Relaxed structures: RbTlS5

In RbTlS5, every Rb atom was replaced by Na or K. Each began in the structure of RbTlS5, and the atoms and the lattice relaxed within its symmetry.

RbTlS5 (Cm), relaxed in LDA (CP2K):
{"group": "Cm", "cell": {"a": 9.893, "b": 8.904, "c": 4.164, "beta": 109.38}, "sites": [["Rb", "2a", 0.0282, 0, 0.0236], ["S", "2a", 0.2232, 0.5, 0.2218], ["S", "4b", 0.0139, 0.2824, 0.4968], ["S", "4b", 0.2224, 0.3124, 0.5165], ["Tl", "2a", 0.3967, 0, 0.8612]]}

NaTlS5 (Cm), relaxed in PBEsol (our DFT code):
{"group": "Cm", "cell": {"a": 10.152, "b": 8.086, "c": 4.041, "beta": 94.61}, "sites": [["Na", "2a", 0.4893, 0.5, 0.9614], ["S", "2a", 0.2793, 0, 0.8481], ["S", "4b", 0.281, 0.2111, 0.5548], ["S", "4b", 0.4758, 0.2519, 0.4613], ["Tl", "2a", 0.0973, 0.5, 0.0251]]}

KTlS5 (Cm), relaxed in PBEsol (our DFT code):
{"group": "Cm", "cell": {"a": 10.149, "b": 8.599, "c": 4.273, "beta": 104.03}, "sites": [["K", "2a", 0.0114, 0, 0.0209], ["S", "2a", 0.2139, 0.5, 0.1924], ["S", "4b", 0.0246, 0.2698, 0.528], ["S", "4b", 0.2198, 0.3031, 0.4771], ["Tl", "2a", 0.4064, 0, 0.9097]]}

KTlS5 (Cm), relaxed in LDA (CP2K):
{"group": "Cm", "cell": {"a": 9.851, "b": 8.381, "c": 4.168, "beta": 103.34}, "sites": [["K", "2a", 0.0169, 0, 0.0303], ["S", "2a", 0.2131, 0.5, 0.1691], ["S", "4b", 0.0236, 0.2705, 0.5357], ["S", "4b", 0.222, 0.2991, 0.4626], ["Tl", "2a", 0.3992, 0, 0.9373]]}

KTlS5 (Cm), held on the lattice of RbTlS5, relaxed in r2SCAN (our DFT code):
{"group": "Cm", "cell": {"a": 10.574, "b": 9.03, "c": 4.5, "beta": 107.64}, "sites": [["K", "2a", 0.4966, 0.5, 0.0018], ["S", "2a", 0.2161, 0.5, 0.2477], ["S", "4b", 0.0279, 0.2652, 0.5106], ["S", "4b", 0.2183, 0.3113, 0.5134], ["Tl", "2a", 0.4155, 0, 0.8357]]}

KTlS5 (Cm), held on the lattice of RbTlS5, relaxed in PBEsol (our DFT code):
{"group": "Cm", "cell": {"a": 10.159, "b": 8.94, "c": 4.358, "beta": 108.04}, "sites": [["K", "2a", 0.0067, 0, 0.011], ["S", "2a", 0.2181, 0.5, 0.2319], ["S", "4b", 0.0219, 0.2696, 0.5096], ["S", "4b", 0.2216, 0.3102, 0.5106], ["Tl", "2a", 0.4086, 0, 0.8499]]}

KTlS5 (Cm), held on the lattice of RbTlS5, relaxed in LDA (CP2K):
{"group": "Cm", "cell": {"a": 9.894, "b": 8.905, "c": 4.163, "beta": 109.42}, "sites": [["K", "2a", 0.0129, 0, 0.0136], ["S", "2a", 0.2236, 0.5, 0.2289], ["S", "4b", 0.0169, 0.2734, 0.4976], ["S", "4b", 0.2249, 0.3111, 0.5217], ["Tl", "2a", 0.4004, 0, 0.8521]]}
